Relaxed surfaces of IrOs3 (Pmmn)

Miller indices refer to the conventional cell with roughly a = 5.5 Å, b = 4.3 Å, c = 4.7 Å. A slab's termination, or an adsorbate's site, needn't be the most stable one. Unless it was free, the lattice is the bulk crystal's, which may come from another functional.

A (010) slab (6 Ir and 18 Os atoms), relaxed in r2SCAN:
24
Lattice="4.7427 0 0 0 5.4736 0 0 0 25.1985" pbc="T T F"
Os 0.749 0.026 7.244
Ir 3.185 1.368 7.223
Os 0.749 2.71 7.244
Os 3.23 4.105 7.256
Os 3.949 0.007 9.33
Os 1.576 1.368 9.348
Os 3.949 2.729 9.33
Ir 1.597 4.105 9.349
Ir 3.161 1.368 11.512
Os 0.786 2.738 11.499
Os 3.181 4.105 11.505
Os 0.786 5.472 11.499
Os 3.957 0.001 13.7
Os 1.562 1.368 13.694
Os 3.957 2.735 13.7
Ir 1.582 4.105 13.687
Ir 3.145 1.368 15.85
Os 0.794 2.744 15.868
Os 3.167 4.105 15.85
Os 0.794 5.466 15.868
Os 1.513 1.368 17.942
Os 3.993 2.763 17.954
Ir 1.558 4.105 17.975
Os 3.993 5.447 17.954

A (001) slab (6 Ir and 18 Os atoms), relaxed in r2SCAN:
24
Lattice="4.3274 0 0 0 5.4736 0 0 0 27.0453" pbc="T T F"
Ir 1.082 4.105 7.321
Os 1.082 1.368 7.369
Os 3.246 2.752 7.963
Os 3.246 5.458 7.963
Os 1.082 2.744 9.574
Os 1.082 5.467 9.574
Ir 3.246 1.368 10.348
Os 3.246 4.105 10.348
Ir 1.082 4.105 11.941
Os 1.082 1.368 11.951
Os 3.246 0 12.724
Os 3.246 2.736 12.724
Os 1.082 0 14.321
Os 1.082 2.737 14.321
Ir 3.246 1.368 15.104
Os 3.246 4.105 15.094
Os 1.082 1.368 16.697
Ir 1.082 4.105 16.697
Os 3.246 0.007 17.472
Os 3.246 2.73 17.472
Os 1.082 0.015 19.082
Os 1.082 2.722 19.082
Ir 3.246 1.368 19.724
Os 3.246 4.105 19.676

A (201) slab (10 Ir and 30 Os atoms), relaxed in r2SCAN:
40
Lattice="4.3274 0 0 0 10.9514 0 0 0 24.663" pbc="T T F"
Os 3.246 0.642 7.34
Os 3.246 3.463 7.344
Ir 3.246 6.158 7.337
Os 3.246 8.894 7.338
Ir 1.082 2.043 7.944
Os 1.082 4.774 7.947
Os 1.082 7.555 7.971
Os 1.082 10.27 7.973
Os 3.246 2.054 9.546
Os 3.246 4.786 9.563
Os 3.246 7.522 9.567
Ir 3.246 10.273 9.599
Os 1.082 0.705 10.342
Os 1.082 3.431 10.333
Ir 1.082 6.154 10.34
Os 1.082 8.883 10.319
Os 3.246 0.695 11.939
Ir 3.246 3.425 11.95
Os 3.246 6.167 11.946
Os 3.246 8.888 11.934
Os 1.082 2.049 12.724
Os 1.082 4.808 12.729
Os 1.082 7.529 12.717
Ir 1.082 10.271 12.713
Os 3.246 2.039 14.321
Os 3.246 4.813 14.344
Ir 3.246 7.542 14.323
Os 3.246 10.265 14.33
Os 1.082 0.691 15.117
Ir 1.082 3.423 15.064
Os 1.082 6.174 15.096
Os 1.082 8.91 15.1
Ir 3.246 0.701 16.719
Os 3.246 3.426 16.69
Os 3.246 6.141 16.692
Os 3.246 8.922 16.716
Os 1.082 2.102 17.323
Os 1.082 4.802 17.325
Ir 1.082 7.538 17.326
Os 1.082 10.232 17.319

A (012) slab (10 Ir and 30 Os atoms), relaxed in r2SCAN:
40
Lattice="5.4736 0 0 0 9.8691 0 0 0 23.0645" pbc="T T F"
Os 1.368 2.123 7.309
Ir 4.105 2.11 7.302
Os 0.007 7.027 7.311
Os 2.73 7.027 7.311
Os 0.011 4.336 7.587
Os 2.725 4.336 7.587
Os 4.105 9.249 7.601
Ir 1.368 9.271 7.558
Os 0.007 0.963 9.245
Os 2.73 0.963 9.245
Os 1.368 5.897 9.266
Ir 4.105 5.904 9.285
Os 4.105 3.244 9.622
Ir 1.368 3.262 9.618
Os 2.741 8.174 9.598
Os 5.469 8.174 9.598
Os 1.368 9.679 11.333
Os 0.001 4.734 11.373
Os 2.735 4.734 11.373
Ir 4.105 9.666 11.368
Os 2.738 2.093 11.691
Os 5.472 2.093 11.691
Ir 1.368 7.029 11.697
Os 4.105 7.017 11.731
Os 1.368 3.583 13.443
Ir 4.105 3.565 13.446
Os 0.005 8.522 13.467
Os 2.732 8.522 13.467
Ir 1.368 0.923 13.779
Os 4.105 0.93 13.799
Os 2.744 5.864 13.819
Os 5.466 5.864 13.819
Os 2.748 2.49 15.477
Os 5.462 2.49 15.477
Os 1.368 7.446 15.464
Ir 4.105 7.425 15.506
Ir 1.368 4.716 15.763
Os 4.105 4.704 15.756
Os 2.744 9.668 15.753
Os 5.466 9.668 15.753

A (010) slab (4 Ir and 12 Os atoms), relaxed in r2SCAN:
16
Lattice="4.7427 0 0 0 5.4736 0 0 0 20.8711" pbc="T T F"
Ir 3.174 1.368 7.228
Os 0.765 0.026 7.252
Os 0.765 2.711 7.252
Os 3.217 4.105 7.266
Os 3.948 0.012 9.352
Os 1.569 1.368 9.36
Os 3.948 2.725 9.352
Ir 1.597 4.105 9.359
Ir 3.145 1.368 11.512
Os 0.794 2.748 11.519
Os 3.173 4.105 11.511
Os 0.794 5.462 11.519
Os 1.526 1.368 13.605
Os 3.978 2.763 13.619
Ir 1.569 4.105 13.643
Os 3.978 5.448 13.619

A (010) slab with H2O added as an adsorbate (2 H, 8 Ir, 1 O and 24 Os atoms), relaxed in r2SCAN with the first 16 atoms held:
35
Lattice="4.7427 5.4736 0 -4.7427 5.4736 0 0 0 20.8711" pbc="T T F"
Os 0.765 2.711 6.002
Os -1.526 4.105 6.016
Os 3.217 4.105 6.016
Os -3.978 5.5 6.002
Os 0.765 5.5 6.002
Ir -1.569 6.842 5.978
Ir 3.174 6.842 5.978
Os 0.765 8.184 6.002
Os -0.794 2.725 8.102
Ir -3.145 4.105 8.109
Ir 1.597 4.105 8.109
Os -0.794 5.485 8.102
Os 3.948 5.485 8.102
Os -3.173 6.842 8.11
Os 1.569 6.842 8.11
Os -0.794 8.199 8.102
Os 0.789 2.75 10.274
Os -1.568 4.1 10.263
Os 3.174 4.111 10.263
Os -3.954 5.46 10.274
Os 0.793 5.459 10.266
Ir -1.604 6.842 10.275
Ir 3.153 6.842 10.261
Os 0.793 8.225 10.266
Os -0.789 2.781 12.364
Ir -3.17 4.09 12.389
Ir 1.573 4.121 12.389
Os -0.748 5.441 12.362
Os 3.953 5.429 12.364
Os -3.207 6.842 12.374
Os 1.53 6.842 12.351
Os -0.748 8.243 12.362
O -3.196 6.842 14.649
H -2.653 6.067 14.857
H -2.653 7.617 14.857

A (010) slab with H2O added as an adsorbate (2 H, 8 Ir, 1 O and 24 Os atoms), relaxed in r2SCAN with the first 16 atoms held:
35
Lattice="4.7427 5.4736 0 -4.7427 5.4736 0 0 0 20.8711" pbc="T T F"
Os 0.765 2.711 6.002
Os -1.526 4.105 6.016
Os 3.217 4.105 6.016
Os -3.978 5.5 6.002
Os 0.765 5.5 6.002
Ir -1.569 6.842 5.978
Ir 3.174 6.842 5.978
Os 0.765 8.184 6.002
Os -0.794 2.725 8.102
Ir -3.145 4.105 8.109
Ir 1.597 4.105 8.109
Os -0.794 5.485 8.102
Os 3.948 5.485 8.102
Os -3.173 6.842 8.11
Os 1.569 6.842 8.11
Os -0.794 8.199 8.102
Os 0.793 2.751 10.282
Os -1.568 4.106 10.261
Os 3.173 4.105 10.273
Os -3.95 5.463 10.266
Os 0.792 5.46 10.283
Ir -1.596 6.841 10.259
Ir 3.146 6.843 10.258
Os 0.794 8.221 10.267
Os -3.213 6.824 12.349
Os 1.53 6.865 12.347
Os -0.793 2.733 12.365
Ir -3.175 4.105 12.386
Ir 1.568 4.111 12.421
Os -0.796 5.474 12.366
Os 3.998 5.47 12.362
Os -0.745 8.212 12.361
O 1.628 4.081 14.726
H 1.148 3.263 14.925
H 2.564 3.873 14.873

A (010) slab with NH3 added as an adsorbate (3 H, 8 Ir, 1 N and 24 Os atoms), relaxed in r2SCAN with the first 16 atoms held:
36
Lattice="4.7427 5.4736 0 -4.7427 5.4736 0 0 0 20.8711" pbc="T T F"
Os 0.765 2.711 6.002
Os -1.526 4.105 6.016
Os 3.217 4.105 6.016
Os -3.978 5.5 6.002
Os 0.765 5.5 6.002
Ir -1.569 6.842 5.978
Ir 3.174 6.842 5.978
Os 0.765 8.184 6.002
Os -0.794 2.725 8.102
Ir -3.145 4.105 8.109
Ir 1.597 4.105 8.109
Os -0.794 5.485 8.102
Os 3.948 5.485 8.102
Os -3.173 6.842 8.11
Os 1.569 6.842 8.11
Os -0.794 8.199 8.102
Os 0.789 2.749 10.274
Os -1.568 4.101 10.26
Os 3.174 4.109 10.261
Os -3.954 5.461 10.274
Os 0.793 5.459 10.268
Ir -1.603 6.842 10.272
Ir 3.155 6.842 10.259
Os 0.793 8.225 10.268
Os -0.794 2.784 12.364
Ir -3.169 4.083 12.388
Ir 1.574 4.126 12.389
Os -0.747 5.442 12.36
Os 3.949 5.426 12.364
Os -3.193 6.842 12.393
Os 1.534 6.842 12.355
Os -0.747 8.242 12.36
N -3.212 6.836 14.59
H 0.578 1.432 14.935
H -2.799 5.972 14.927
H -2.676 7.625 14.937

A (010) slab with NH3 added as an adsorbate (3 H, 8 Ir, 1 N and 24 Os atoms), relaxed in r2SCAN with the first 16 atoms held:
36
Lattice="4.7427 5.4736 0 -4.7427 5.4736 0 0 0 20.8711" pbc="T T F"
Os 0.765 2.711 6.002
Os -1.526 4.105 6.016
Os 3.217 4.105 6.016
Os -3.978 5.5 6.002
Os 0.765 5.5 6.002
Ir -1.569 6.842 5.978
Ir 3.174 6.842 5.978
Os 0.765 8.184 6.002
Os -0.794 2.725 8.102
Ir -3.145 4.105 8.109
Ir 1.597 4.105 8.109
Os -0.794 5.485 8.102
Os 3.948 5.485 8.102
Os -3.173 6.842 8.11
Os 1.569 6.842 8.11
Os -0.794 8.199 8.102
Os 0.792 2.749 10.281
Os -1.564 4.105 10.261
Os 3.172 4.105 10.272
Os -3.949 5.465 10.268
Os 0.792 5.461 10.281
Ir -1.594 6.84 10.257
Ir 3.149 6.844 10.257
Os 0.793 8.219 10.268
Os -3.206 6.814 12.348
Os 1.537 6.87 12.348
Os -0.802 2.727 12.367
Ir -3.177 4.105 12.386
Ir 1.575 4.105 12.447
Os -0.802 5.483 12.367
Os 4.007 5.48 12.359
Os -0.736 8.204 12.359
N 1.62 4.105 14.615
H 2.582 4.105 14.941
H 1.146 3.277 14.961
H 1.146 4.933 14.961
